Relaxed point defects in Ba3Sn2S7 (P21/c)

Each is one defect in a periodic cell, named by the atoms that it adds and removes. Nearby atoms may have rearranged, and its site needn't be the most stable one. Unless it was free, the lattice is the bulk crystal's, which may come from another functional.

One S vacancy (Ba24S55Sn16, charge +2), loosely relaxed in r2SCAN+rVV10:
95
Lattice="11.0814 -6.7697 -0.0135 11.0814 6.7697 -0.0135 -3.52 0 18.4114" pbc="T T T"
Sn 3.254 -1.283 0.061
S 20.112 -0.777 0.185
S 9.104 -0.69 0.166
S 5.333 -1.535 1.104
S 12.777 3.969 1.167
S 16.163 -1.84 1.361
Ba 10.782 -5.303 2.001
Ba 10.834 1.504 2.006
Ba 4.584 1.77 2.068
S 7.746 2.126 2.143
S 7.644 -4.665 2.152
Ba 15.562 1.94 2.212
Ba 7.837 -1.48 3.023
Ba 18.867 -1.53 3.029
S 2.12 0.343 3.476
Sn 12.856 4.789 3.531
S 13.185 0.302 3.556
S 10.822 -2.962 4.222
S 10.749 3.867 4.171
Sn 12.879 -1.808 4.517
S 14.719 3.74 4.533
S 14.702 -3.249 4.688
S 5.714 0.195 4.681
S 16.76 0.19 4.682
S 9.612 -6.348 4.939
S 9.652 0.44 4.951
S 7.154 -3.08 5.606
Sn 7.542 1.36 5.612
Sn 18.59 1.362 5.605
S 7.193 3.686 5.639
Ba 12.593 2.069 6.136
Ba 12.558 -5.119 6.154
S 1.623 -1.363 7.015
S 12.687 -1.008 6.994
Ba 9.522 -1.907 7.195
Ba 4.844 -1.523 7.237
Ba 15.974 -1.548 7.227
Ba 9.545 4.86 7.226
S 7.671 0.569 7.983
S 18.755 0.581 7.983
S 15.111 1.851 8.028
S 3.99 1.816 8.068
S 11.353 -4.07 8.886
S 11.344 2.669 8.991
Sn 6.074 -4.725 9.14
Sn 6.054 1.99 9.143
Sn 12.56 -2.07 9.229
Sn 12.544 4.708 9.274
S 7.265 -2.669 9.38
S 7.236 4.057 9.375
S 3.529 -1.856 10.348
S 14.631 -1.856 10.254
S 10.992 -0.603 10.358
S -0.097 -0.52 10.37
Ba 9.057 1.853 11.119
Ba 9.072 -4.829 11.166
Ba 2.756 1.48 11.173
Ba 13.809 1.531 11.158
S 5.953 1.16 11.363
S 17.018 1.282 11.377
Ba 6.035 -1.941 12.234
Ba 6.089 4.944 12.203
S 11.44 3.118 12.634
S 11.486 -3.699 12.709
Sn 0.015 -1.326 12.747
Sn 11.152 -1.368 12.777
S 9.029 -0.452 13.403
S 9.001 6.384 13.4
S 1.856 -0.192 13.695
S 12.957 -0.176 13.707
S 3.995 3.111 13.736
S 3.827 -3.614 13.877
S 7.912 3.001 14.097
S 7.816 -3.848 14.245
Sn 5.833 1.995 14.711
Sn 5.668 -4.755 14.8
S 5.509 -0.33 14.827
S 16.499 -0.324 14.847
Ba 10.764 1.636 15.218
Ba -0.249 1.499 15.344
S 11.018 -2.139 16.197
Ba 14.248 -2.071 16.211
S 10.962 4.723 16.211
Ba 3.077 -1.68 16.323
Ba 7.885 -1.495 16.377
Ba 7.834 5.315 16.383
S 5.942 2.815 17.094
S 5.584 -3.931 17.183
S 2.313 1.492 17.232
S 13.1 1.053 17.394
Sn 11.407 -0.825 18.12
S 9.579 0.66 18.195
S -1.461 0.803 18.248
Sn 4.39 1.365 18.307
Sn 15.323 1.205 18.359

One S vacancy (Ba24S55Sn16, charge -2), loosely relaxed in r2SCAN+rVV10:
95
Lattice="11.0814 -6.7697 -0.0135 11.0814 6.7697 -0.0135 -3.52 0 18.4114" pbc="T T T"
Sn 13.94 -2.014 0.118
Sn 3.262 -1.262 0.093
S 9.021 -0.692 0.128
S 20.109 -0.65 0.195
S 16.22 -1.618 1.011
S 5.352 -1.332 1.124
S 12.805 3.964 1.195
Ba 10.92 1.437 1.942
Ba 15.441 1.553 1.934
Ba 10.827 -5.248 2.046
Ba 4.577 1.861 2.112
S 7.644 -4.629 2.191
S 7.769 2.119 2.198
Ba 18.741 -1.542 2.95
Ba 7.874 -1.546 3.031
Sn 12.97 -2.133 3.142
S 2.142 0.3 3.563
S 13.155 0.257 3.648
Sn 12.915 4.727 3.593
S 10.788 -2.937 4.151
S 10.798 3.8 4.214
S 14.72 -3.15 4.544
S 14.759 3.568 4.485
S 5.755 0.162 4.678
S 16.713 0.179 4.661
S 9.583 -6.4 4.905
S 9.658 0.418 4.961
Sn 18.572 1.331 5.544
S 7.176 -3.108 5.641
Sn 7.563 1.343 5.623
S 7.217 3.674 5.648
Ba 12.6 -4.745 6.091
Ba 12.593 1.844 6.128
S 1.611 -1.148 7.025
Ba 9.596 -1.929 7.149
Ba 15.848 -1.622 7.128
S 12.682 -1.234 7.092
Ba 4.81 -1.558 7.164
Ba 9.584 4.875 7.176
S 18.699 0.536 7.935
S 7.733 0.574 8.013
S 4.064 1.713 8.026
S 15.063 1.882 8.062
S 11.336 -4.071 8.948
S 11.396 2.731 9.001
Sn 6.06 -4.76 9.122
Sn 6.096 2.014 9.139
Sn 1.494 -1.975 9.247
S 7.256 -2.703 9.362
Sn 12.497 -1.993 9.352
S 7.273 4.079 9.387
S 14.669 -2.036 10.268
S 3.551 -1.836 10.351
S -0.084 -0.558 10.462
S 11.061 -0.554 10.618
Ba 9.071 -4.863 11.129
Ba 2.751 1.545 11.193
Ba 13.771 1.579 11.207
Ba 9.115 1.891 11.173
S 17.004 1.232 11.351
S 5.958 1.264 11.392
Ba 6.098 -1.835 12.229
Ba 6.022 4.911 12.243
S 11.465 -3.719 12.6
S 11.432 3.086 12.822
Sn 0.042 -1.348 12.851
Sn 11.169 -1.436 13.217
S 8.989 -0.351 13.393
S 9.023 6.391 13.45
S 13.066 -0.084 13.736
S 1.895 -0.201 13.753
S 3.973 -3.542 13.874
S 3.899 3.226 13.885
S 7.884 -3.802 14.115
S 7.845 3.014 14.179
Sn 5.787 -4.723 14.809
S 5.395 -0.252 14.825
Sn 5.735 2.082 14.825
S 16.537 -0.281 14.871
Ba -0.214 1.619 15.326
Ba 10.81 1.474 15.477
S 10.991 -2.037 15.754
Ba 7.864 -1.421 16.275
S 10.943 4.655 16.266
Ba 3.062 -1.797 16.396
Ba 14.067 -1.757 16.408
Ba 7.835 5.328 16.441
S 5.964 -3.922 17.2
S 5.907 2.857 17.205
S 2.273 1.64 17.265
S 13.373 1.644 17.254
S 9.588 0.396 18.249
S -1.463 0.799 18.232
Sn 15.422 1.421 18.343
Sn 4.324 1.382 18.351

One S vacancy (Ba24S55Sn16, charge +1, atomic moments summing to 0.6 μB), loosely relaxed in r2SCAN+rVV10:
95
Lattice="11.0814 -6.7697 -0.0135 11.0814 6.7697 -0.0135 -3.52 0 18.4114" pbc="T T T"
Sn 3.273 -1.291 0.061
S 9.003 -0.679 0.126
S 20.039 -0.732 0.163
S 5.363 -1.444 1.082
S 12.846 3.905 1.163
S 15.633 -1.76 1.725
Ba 10.731 -5.325 1.926
Ba 10.786 1.517 1.983
S 7.624 -4.65 2.094
Ba 4.542 1.784 2.076
S 7.701 2.205 2.11
Ba 15.549 1.833 2.173
Ba 18.715 -1.45 2.914
Ba 7.816 -1.544 3.005
S 2.09 0.331 3.447
Sn 12.887 4.767 3.509
S 13.113 0.337 3.599
S 10.861 -2.988 4.213
S 10.771 3.87 4.153
Sn 12.902 -1.802 4.517
S 14.754 3.721 4.51
S 5.699 0.181 4.654
S 16.723 0.235 4.722
S 14.701 -3.266 4.795
S 9.576 -6.385 4.901
S 9.627 0.439 4.898
Sn 7.526 1.376 5.545
S 7.179 -3.073 5.631
Sn 18.6 1.37 5.599
S 7.189 3.708 5.565
Ba 12.527 -5.149 6.14
Ba 12.605 2.086 6.134
S 1.63 -1.378 7.024
S 12.699 -0.991 7.012
Ba 9.536 -1.872 7.167
Ba 4.851 -1.528 7.22
Ba 16 -1.535 7.242
Ba 9.535 4.838 7.173
S 7.706 0.604 7.928
S 18.782 0.585 7.986
S 3.99 1.693 8.078
S 15.094 1.799 8.059
S 11.333 -4.051 8.864
S 11.333 2.672 8.993
Sn 6.081 -4.723 9.123
Sn 6.066 1.968 9.119
Sn 12.572 -2.07 9.229
Sn 12.545 4.699 9.285
S 7.266 -2.662 9.365
S 7.229 4.051 9.357
S 14.658 -1.962 10.247
S 3.531 -1.933 10.373
S 11.058 -0.559 10.372
S -0.062 -0.52 10.396
Ba 9.071 1.88 11.149
Ba 9.096 -4.841 11.152
Ba 2.786 1.487 11.194
Ba 13.844 1.568 11.227
S 5.986 1.138 11.34
S 17.034 1.302 11.366
Ba 6.045 -1.957 12.242
Ba 6.124 4.97 12.215
S 11.511 -3.7 12.684
S 11.469 3.101 12.692
Sn 11.173 -1.372 12.778
Sn 0.042 -1.342 12.776
S 9.058 -0.431 13.371
S 9.017 6.36 13.39
S 1.871 -0.184 13.714
S 12.97 -0.177 13.726
S 4.008 3.17 13.717
S 7.957 -3.797 14.084
S 3.981 -3.637 14.078
S 7.916 3.011 14.109
Sn 5.823 2.029 14.709
S 5.463 -0.289 14.771
S 16.576 -0.284 14.835
Sn 5.912 -4.729 14.911
Ba -0.29 1.501 15.325
Ba 10.767 1.605 15.298
Ba 14.237 -1.971 16.186
S 10.968 4.704 16.213
S 10.968 -2.237 16.251
Ba 3.084 -1.634 16.344
Ba 7.851 -1.468 16.309
Ba 7.801 5.297 16.456
S 5.908 2.82 17.093
S 2.253 1.619 17.222
S 6.312 -4.047 17.273
S 12.913 0.84 17.507
S 9.366 0.592 18.15
Sn 11.24 -0.894 18.177
S -1.468 0.763 18.238
Sn 15.363 1.383 18.173
Sn 4.32 1.393 18.291

One S vacancy (Ba24S55Sn16, charge -1, atomic moments summing to 0.6 μB), relaxed in r2SCAN+rVV10:
95
Lattice="11.0814 -6.7697 -0.0135 11.0814 6.7697 -0.0135 -3.52 0 18.4114" pbc="T T T"
Sn 14.052 -1.781 0.147
Sn 3.249 -1.264 0.1
S 9.027 -0.7 0.142
S 20.081 -0.677 0.173
S 16.316 -1.472 0.991
S 5.327 -1.408 1.154
S 12.771 4.001 1.215
Ba 10.901 1.474 1.944
Ba 15.494 1.702 1.924
Ba 10.82 -5.339 2.033
Ba 4.603 1.807 2.097
S 7.667 -4.653 2.189
S 7.769 2.141 2.187
Ba 7.888 -1.555 3.022
Ba 18.754 -1.517 2.971
Sn 13.006 -2.104 3.16
S 2.163 0.309 3.585
S 13.205 0.273 3.567
Sn 12.91 4.741 3.625
S 10.83 -2.927 4.039
S 10.795 3.802 4.23
S 14.749 -3.151 4.483
S 14.751 3.569 4.508
S 5.765 0.162 4.664
S 16.717 0.213 4.663
S 9.598 -6.365 4.932
S 9.67 0.404 4.957
S 7.194 -3.091 5.641
Sn 7.574 1.345 5.607
Sn 18.576 1.344 5.573
S 7.211 3.673 5.639
Ba 12.59 -4.745 6.087
Ba 12.596 1.819 6.114
S 12.682 -1.281 7.044
S 1.613 -1.147 7.023
Ba 15.874 -1.593 7.137
Ba 9.574 -1.921 7.186
Ba 4.809 -1.545 7.163
Ba 9.584 4.872 7.177
S 18.705 0.537 7.954
S 7.707 0.566 7.997
S 4.041 1.762 8.02
S 15.056 1.834 8.077
S 11.347 -4.084 8.98
S 11.388 2.706 8.979
Sn 6.053 -4.765 9.134
Sn 6.083 2.015 9.128
Sn 12.571 4.767 9.222
Sn 12.529 -2.02 9.307
S 7.25 -2.707 9.371
S 7.266 4.073 9.382
S 14.655 -1.972 10.298
S 3.544 -1.867 10.342
S -0.093 -0.571 10.437
S 11.043 -0.56 10.549
Ba 9.065 -4.872 11.16
Ba 2.748 1.539 11.202
Ba 13.791 1.555 11.235
Ba 9.095 1.897 11.174
S 5.952 1.24 11.374
S 17.008 1.237 11.369
Ba 6.064 -1.869 12.23
Ba 6.049 4.903 12.246
S 11.457 -3.712 12.693
Sn 0.034 -1.361 12.817
S 11.433 3.073 12.795
Sn 11.136 -1.396 13.007
S 9 -0.381 13.434
S 9.011 6.364 13.435
S 1.875 -0.208 13.738
S 12.99 -0.159 13.788
S 3.953 -3.567 13.89
S 3.91 3.205 13.874
S 7.875 -3.807 14.13
S 7.859 2.989 14.17
Sn 5.779 -4.736 14.821
S 5.395 -0.276 14.818
Sn 5.746 2.054 14.804
S 16.504 -0.293 14.855
Ba -0.241 1.559 15.358
Ba 10.802 1.505 15.456
S 10.947 -2.105 16.035
Ba 7.829 -1.427 16.31
S 10.924 4.697 16.26
Ba 3.053 -1.806 16.403
Ba 14.078 -1.81 16.409
Ba 7.806 5.321 16.429
S 5.986 -3.957 17.213
S 13.369 1.716 17.233
S 5.909 2.836 17.184
S 2.268 1.603 17.285
S 9.575 0.519 18.217
S -1.449 0.82 18.264
Sn 4.336 1.373 18.35
Sn 15.405 1.402 18.33

One Ba vacancy (Ba23S56Sn16, charge -2), relaxed in r2SCAN+rVV10:
95
Lattice="11.0814 -6.7697 -0.0135 11.0814 6.7697 -0.0135 -3.52 0 18.4114" pbc="T T T"
Sn 3.307 -1.346 0.014
S 19.997 -0.821 0.015
Sn 19.051 1.347 -0.007
Sn 14.296 -1.4 0.11
S 9.039 -0.66 0.234
S 5.368 -1.55 1.106
S 12.702 -2.887 1.175
S 16.38 -1.499 1.157
S 12.846 3.9 1.153
Ba 10.841 1.535 1.958
Ba 15.603 1.813 1.969
Ba 4.436 1.853 2.01
S 7.706 -4.756 2.248
S 7.713 2.307 2.155
Ba 7.903 -1.68 3.044
Ba 19.134 -1.289 2.988
S 2.002 0.361 3.385
Sn 12.774 -2.066 3.532
S 13.195 0.275 3.503
Sn 12.897 4.824 3.495
S 10.81 3.835 4.197
S 10.694 -2.906 4.307
S 14.631 -3.171 4.507
S 14.712 3.627 4.471
S 5.723 0.167 4.578
S 16.788 0.205 4.694
S 9.635 0.456 4.927
S 9.624 -6.334 5.195
Sn 7.514 1.399 5.485
S 7.176 3.732 5.542
S 7.176 -3.089 5.741
Sn 18.586 1.346 5.706
Ba 12.479 -4.949 5.995
Ba 12.604 1.92 6.082
S 1.593 -1.273 7.012
S 12.701 -1.15 7.045
Ba 15.871 -1.59 7.113
Ba 4.796 -1.517 7.122
Ba 9.593 -1.851 7.19
Ba 9.535 4.807 7.212
S 7.639 0.585 7.895
S 3.981 1.847 8.024
S 18.632 0.508 8.077
S 15.06 1.929 8.078
S 11.381 -4.074 8.962
S 11.38 2.672 9.002
Sn 6.052 1.985 9.1
Sn 6.038 -4.704 9.181
Sn 12.567 -2.021 9.241
Sn 12.563 4.737 9.241
S 7.284 -2.676 9.426
S 7.241 4.039 9.382
S 14.635 -1.882 10.319
S 3.548 -1.811 10.326
S -0.088 -0.576 10.44
S 10.993 -0.56 10.425
Ba 9.053 -4.888 11.161
Ba 2.728 1.541 11.198
Ba 13.797 1.546 11.205
Ba 9.05 1.886 11.187
S 5.929 1.206 11.347
S 16.983 1.259 11.403
Ba 6.051 4.889 12.243
Ba 6.047 -1.885 12.263
S 11.436 -3.699 12.71
S 11.429 3.061 12.739
Sn 0.057 -1.371 12.834
Sn 11.119 -1.367 12.801
S 9.034 6.357 13.437
S 9.027 -0.414 13.454
S 1.905 -0.215 13.733
S 12.979 -0.235 13.709
S 3.902 -3.592 13.84
S 3.939 3.157 13.881
S 7.85 -3.806 14.149
S 7.871 2.978 14.151
Sn 5.732 -4.738 14.809
S 16.542 -0.307 14.805
Sn 5.781 2.017 14.823
S 5.47 -0.32 14.879
Ba -0.216 1.523 15.379
Ba 10.906 1.481 15.408
S 10.957 -2.141 16.241
S 10.988 4.572 16.179
Ba 3.111 -1.89 16.429
Ba 14.152 -1.807 16.412
Ba 7.831 -1.52 16.475
Ba 7.835 5.328 16.474
S 5.885 -3.907 17.145
S 5.952 2.791 17.185
S 2.289 1.534 17.261
S 13.442 1.575 17.272
S -1.402 0.679 18.18
S 9.608 0.676 18.188
Sn 4.324 1.395 18.387

One Ba vacancy (Ba23S56Sn16, charge -1, atomic moments summing to 0.6 μB), relaxed in r2SCAN+rVV10:
95
Lattice="11.0814 -6.7697 -0.0135 11.0814 6.7697 -0.0135 -3.52 0 18.4114" pbc="T T T"
S 20.018 -0.82 0.019
Sn 19.062 1.347 -0.008
Sn 3.41 -1.462 0.086
Sn 14.306 -1.421 0.117
S 9.058 -0.673 0.234
S 2.193 0.603 0.18
S 5.468 -1.847 1.085
S 12.846 3.806 1.088
S 12.701 -2.887 1.204
S 16.392 -1.576 1.167
Ba 10.856 1.462 1.97
Ba 15.642 1.76 1.992
Ba 4.579 1.995 2.079
S 7.775 2.326 2.136
S 7.741 -4.784 2.259
Ba 19.148 -1.268 2.986
S 1.848 0.384 2.964
Ba 7.943 -1.711 3.058
Sn 12.851 4.79 3.375
S 13.219 0.267 3.537
Sn 12.779 -2.066 3.563
S 10.795 3.854 4.151
S 10.709 -2.933 4.331
S 14.705 3.748 4.41
S 5.719 0.153 4.539
S 14.602 -3.211 4.562
S 16.771 0.203 4.702
S 9.636 0.465 4.916
S 9.611 -6.341 5.234
Sn 7.504 1.396 5.462
S 7.174 3.73 5.513
S 7.164 -3.088 5.749
Sn 18.562 1.347 5.721
Ba 12.458 -5.002 5.976
Ba 12.634 1.973 6.082
S 1.592 -1.302 6.968
Ba 15.869 -1.622 7.118
S 12.702 -1.083 7.053
Ba 9.596 -1.838 7.19
Ba 4.817 -1.478 7.154
Ba 9.515 4.792 7.238
S 7.623 0.582 7.865
S 3.984 1.851 7.996
S 18.562 0.491 8.079
S 15.036 2.1 8.104
S 11.402 -4.061 8.924
S 11.402 2.679 9.012
Sn 6.046 1.975 9.095
Sn 6.032 -4.665 9.181
Sn 12.568 -1.995 9.232
Sn 12.571 4.756 9.224
S 7.313 -2.66 9.437
S 7.231 4.03 9.38
S 14.64 -1.866 10.305
S 3.522 -1.662 10.335
S -0.144 -0.577 10.382
S 10.981 -0.582 10.454
Ba 9.056 -4.861 11.166
Ba 13.781 1.546 11.213
Ba 2.725 1.571 11.187
Ba 9.054 1.888 11.2
S 5.931 1.197 11.341
S 16.972 1.294 11.402
Ba 6.047 4.916 12.236
Ba 6.035 -1.894 12.257
S 11.429 3.101 12.742
S 11.425 -3.709 12.766
Sn 11.113 -1.37 12.841
Sn 0.035 -1.331 12.776
S 9.017 6.372 13.437
S 9.033 -0.389 13.494
S 1.862 -0.174 13.716
S 12.968 -0.215 13.731
S 3.886 -3.602 13.84
S 3.924 3.169 13.866
S 7.85 -3.802 14.162
S 7.868 2.996 14.156
Sn 5.728 -4.734 14.807
S 16.554 -0.305 14.814
Sn 5.768 2.02 14.783
S 5.468 -0.316 14.864
Ba -0.25 1.499 15.413
Ba 10.916 1.545 15.405
S 10.961 4.753 16.175
S 10.961 -2.202 16.267
Ba 3.13 -1.874 16.391
Ba 14.16 -1.787 16.4
Ba 7.841 -1.5 16.458
Ba 7.808 5.288 16.492
S 5.876 -3.896 17.142
S 5.901 2.793 17.152
S 2.243 1.379 17.334
S 13.439 1.492 17.279
S 9.645 0.661 18.191
Sn 4.334 1.371 18.381

One Sn vacancy (Ba24S56Sn15, charge -4), relaxed in r2SCAN+rVV10:
95
Lattice="11.0814 -6.7697 -0.0135 11.0814 6.7697 -0.0135 -3.52 0 18.4114" pbc="T T T"
Sn 3.276 -1.351 0.04
Sn 14.24 -1.404 0.121
S 8.982 -0.675 0.222
S 20.12 -0.682 0.208
S 5.353 -1.475 1.101
S 16.405 -1.427 1.071
S 12.806 3.934 1.198
S 12.712 -2.779 1.273
Ba 10.813 1.497 1.945
Ba 10.879 -5.157 1.982
Ba 15.593 1.839 1.974
Ba 4.417 1.97 2.003
S 7.705 -4.607 2.183
S 7.671 2.218 2.161
Ba 18.847 -1.46 3.076
Ba 7.867 -1.529 3.152
S 13.217 0.371 3.338
S 2.13 0.345 3.53
Sn 12.934 4.781 3.57
S 10.816 3.855 4.187
S 10.793 -2.957 4.262
Sn 12.882 -1.746 4.384
S 14.784 -3.163 4.537
S 14.811 3.664 4.464
S 5.738 0.255 4.645
S 16.767 0.28 4.687
S 9.596 -6.342 4.958
S 9.664 0.443 4.954
Sn 7.57 1.38 5.638
Sn 18.603 1.387 5.695
S 7.295 3.721 5.726
S 7.37 -3.036 5.819
Ba 12.639 1.887 6.039
Ba 12.563 -4.918 6.229
S 12.803 -1.162 6.758
S 1.72 -1.3 7.029
Ba 4.913 -1.531 7.191
Ba 15.854 -1.599 7.312
Ba 9.645 5.007 7.279
Ba 9.88 -1.895 7.546
S 15.119 1.814 7.906
S 7.643 0.507 7.984
S 18.583 0.477 8.028
S 4.119 1.765 7.951
S 11.086 -4.392 8.751
S 11.326 2.635 8.887
Sn 5.983 -4.705 9.186
Sn 6.102 2.027 9.166
Sn 12.634 4.607 9.241
S 7.23 -2.687 9.442
S 7.434 3.991 9.438
S 14.74 -1.821 10.203
S 3.637 -2.235 10.277
S 0.007 -0.667 10.403
S 10.917 -0.525 10.365
Ba 2.515 2.158 10.844
Ba 13.696 1.083 10.937
Ba 9.102 -4.977 10.98
Ba 9.075 1.819 11.222
S 5.827 1.22 11.377
S 16.977 1.29 11.407
Ba 5.939 4.911 12.126
Ba 5.994 -1.881 12.287
Sn 11.019 -1.338 12.605
S 11.274 -3.69 12.717
S 11.523 3.005 12.715
Sn 0.139 -1.42 12.771
S 9.098 6.305 13.389
S 8.949 -0.455 13.518
S 12.883 -0.305 13.699
S 1.934 -0.169 13.656
S 3.89 -3.617 13.918
S 3.882 3.189 13.9
S 7.848 -3.846 14.2
S 7.839 2.97 14.171
Sn 5.734 -4.754 14.817
Sn 5.729 2.036 14.783
S 5.465 -0.303 14.932
S 16.506 -0.324 14.855
Ba 10.832 1.429 15.304
Ba -0.241 1.512 15.291
S 10.962 4.591 16.208
S 10.953 -2.15 16.259
Ba 3.066 -1.81 16.339
Ba 14.095 -1.804 16.351
Ba 7.817 5.279 16.367
Ba 7.843 -1.55 16.464
S 5.899 -3.953 17.219
S 13.346 1.594 17.25
S 5.865 2.843 17.186
S 2.222 1.568 17.271
S 9.599 0.701 18.141
S -1.469 0.679 18.173
Sn 15.398 1.363 18.347
Sn 4.284 1.387 18.354

One Sn vacancy (Ba24S56Sn15, charge -3, atomic moments summing to 0.6 μB), loosely relaxed in r2SCAN+rVV10:
95
Lattice="11.0814 -6.7697 -0.0135 11.0814 6.7697 -0.0135 -3.52 0 18.4114" pbc="T T T"
Sn 3.28 -1.346 0.038
Sn 14.243 -1.396 0.128
S 8.992 -0.677 0.218
S 20.127 -0.673 0.191
S 5.356 -1.48 1.099
S 16.406 -1.418 1.087
S 12.817 3.938 1.202
S 12.725 -2.763 1.316
Ba 10.827 1.493 1.931
Ba 10.884 -5.164 1.974
Ba 15.602 1.839 1.974
Ba 4.427 1.958 2.002
S 7.715 -4.613 2.183
S 7.682 2.208 2.172
Ba 7.863 -1.53 3.134
Ba 18.878 -1.456 3.054
S 13.229 0.379 3.359
S 2.134 0.339 3.541
Sn 12.931 4.773 3.576
S 10.818 3.832 4.186
S 10.778 -2.969 4.271
Sn 12.871 -1.764 4.323
S 14.773 -3.177 4.545
S 14.8 3.647 4.48
S 5.721 0.235 4.644
S 16.804 0.259 4.707
S 9.631 -6.342 4.97
S 9.647 0.447 4.968
Sn 7.543 1.378 5.622
Sn 18.636 1.389 5.686
S 7.233 3.713 5.68
S 7.36 -3.036 5.803
Ba 12.642 1.854 6.054
Ba 12.588 -4.89 6.216
S 12.774 -1.216 6.721
S 1.68 -1.271 7.01
Ba 4.894 -1.546 7.176
Ba 9.604 4.915 7.223
Ba 15.829 -1.607 7.285
Ba 9.831 -1.815 7.482
S 15.147 1.731 7.918
S 7.65 0.534 7.986
S 18.728 0.546 8.047
S 4.062 1.704 8.021
S 11.274 -4.196 8.934
S 11.322 2.666 8.884
Sn 6.015 -4.735 9.172
Sn 6.075 2.009 9.155
Sn 12.616 4.649 9.222
S 7.334 4.023 9.408
S 7.233 -2.7 9.452
S 3.629 -2.218 10.239
S 14.618 -1.909 10.214
S 10.923 -0.53 10.33
S 0.017 -0.577 10.376
Ba 13.682 1.154 10.942
Ba 2.611 1.941 11.049
Ba 9.054 -4.928 11.094
Ba 9.076 1.818 11.192
S 5.862 1.245 11.393
S 16.958 1.215 11.378
Ba 5.909 4.864 12.149
Ba 5.98 -1.857 12.276
Sn 11.034 -1.331 12.579
S 11.307 -3.683 12.745
S 11.499 3.043 12.679
Sn 0.119 -1.389 12.754
S 9.079 6.311 13.386
S 8.962 -0.45 13.493
S 12.88 -0.281 13.679
S 1.933 -0.176 13.654
S 3.88 -3.626 13.877
S 3.882 3.167 13.928
S 7.836 -3.837 14.155
S 7.833 2.986 14.167
Sn 5.725 -4.762 14.78
S 16.512 -0.332 14.836
Sn 5.744 2.034 14.822
S 5.458 -0.303 14.928
Ba -0.239 1.514 15.314
Ba 10.833 1.452 15.291
S 10.956 4.611 16.199
S 10.95 -2.158 16.27
Ba 3.07 -1.831 16.348
Ba 14.095 -1.795 16.363
Ba 7.846 -1.542 16.447
Ba 7.818 5.287 16.381
S 5.897 -3.958 17.177
S 13.349 1.599 17.244
S 5.88 2.839 17.208
S 2.228 1.585 17.276
S 9.601 0.706 18.135
S -1.464 0.687 18.182
Sn 15.404 1.371 18.339
Sn 4.282 1.378 18.363

One interstitial S atom (Ba24S57Sn16, charge -2), relaxed in r2SCAN+rVV10:
97
Lattice="11.0814 -6.7697 -0.0135 11.0814 6.7697 -0.0135 -3.52 0 18.4114" pbc="T T T"
S 8.775 -0.586 0.017
Sn 3.292 -1.614 0.057
S 20.231 -0.63 0.145
S 13.416 -3.549 0.163
S 16.544 -1.365 1.042
S 5.367 -1.529 1.117
S 12.845 3.701 1.265
S 11.044 -1.783 1.676
Ba 10.987 -4.966 1.866
Ba 10.86 1.314 1.976
Ba 4.515 1.73 1.969
Ba 15.588 1.737 2.073
S 7.759 -4.69 2.225
S 7.749 2.226 2.163
Ba 8.067 -1.613 3.018
Ba 19.019 -1.458 2.981
S 2.083 0.27 3.506
Sn 12.869 4.708 3.555
Sn 12.454 -1.9 3.653
S 13.241 0.347 3.768
S 14.39 -3.182 4.245
S 10.762 3.78 4.212
S 5.764 0.1 4.623
S 14.701 3.605 4.565
S 10.625 -3.114 4.697
S 16.861 0.187 4.686
S 9.658 -6.408 5.011
S 9.663 0.447 5.031
Sn 7.52 1.344 5.562
Sn 18.673 1.376 5.627
S 7.129 3.672 5.562
S 7.159 -3.081 5.68
Ba 12.557 -4.976 6.146
Ba 12.545 1.965 6.212
Ba 15.788 -1.621 6.988
S 12.673 -1.154 7.049
S 1.565 -1.275 7.068
Ba 4.794 -1.551 7.171
Ba 9.497 4.815 7.174
Ba 9.532 -1.867 7.313
S 7.678 0.641 7.988
S 18.84 0.627 8.032
S 4.023 1.759 7.975
S 15.112 1.817 8.057
S 11.362 -4.064 9.02
Sn 6.092 -4.753 9.148
Sn 6.041 2.054 9.116
S 11.327 2.758 9.064
Sn 12.58 -2.02 9.249
Sn 1.417 -1.946 9.338
S 7.214 -2.656 9.421
S 7.198 4.127 9.36
S 14.705 -2.022 10.218
S 3.52 -1.821 10.364
S 11.071 -0.504 10.409
S -0.094 -0.481 10.554
Ba 9.069 -4.799 11.245
Ba 2.715 1.557 11.246
Ba 13.814 1.685 11.171
Ba 9.057 1.935 11.196
S 5.919 1.257 11.351
S 17.016 1.277 11.391
Ba 6.017 4.95 12.239
Ba 6.077 -1.822 12.271
S 11.47 -3.656 12.754
Sn 11.208 -1.312 12.797
S 11.437 3.162 12.763
Sn 0.038 -1.276 12.968
S 9.069 -0.387 13.358
S -2.067 -0.307 13.545
S 13.125 -0.153 13.566
S 3.947 -3.539 13.864
S 1.824 -0.048 13.881
S 3.951 3.187 13.858
S 7.878 2.986 14.084
S 7.871 -3.678 14.209
Sn 5.78 -4.66 14.844
S 16.601 -0.23 14.836
Sn 5.793 2.03 14.778
S 5.558 -0.302 14.878
Ba 10.911 1.423 15.336
Ba 10.709 -4.918 15.568
S 11.167 -1.743 15.925
S 10.987 4.425 16.202
Ba 14.259 -1.739 16.336
Ba 3.073 -1.781 16.369
Ba 7.876 5.241 16.36
Ba 7.875 -1.484 16.681
S 5.929 2.888 17.133
S 5.884 -3.88 17.211
S 13.403 1.671 17.251
S 2.203 1.823 17.262
S -1.52 0.342 18.21
Sn 10.961 -1.446 18.325
S 9.759 0.65 18.261
Sn 4.261 1.532 18.306
Sn 15.428 1.366 18.364
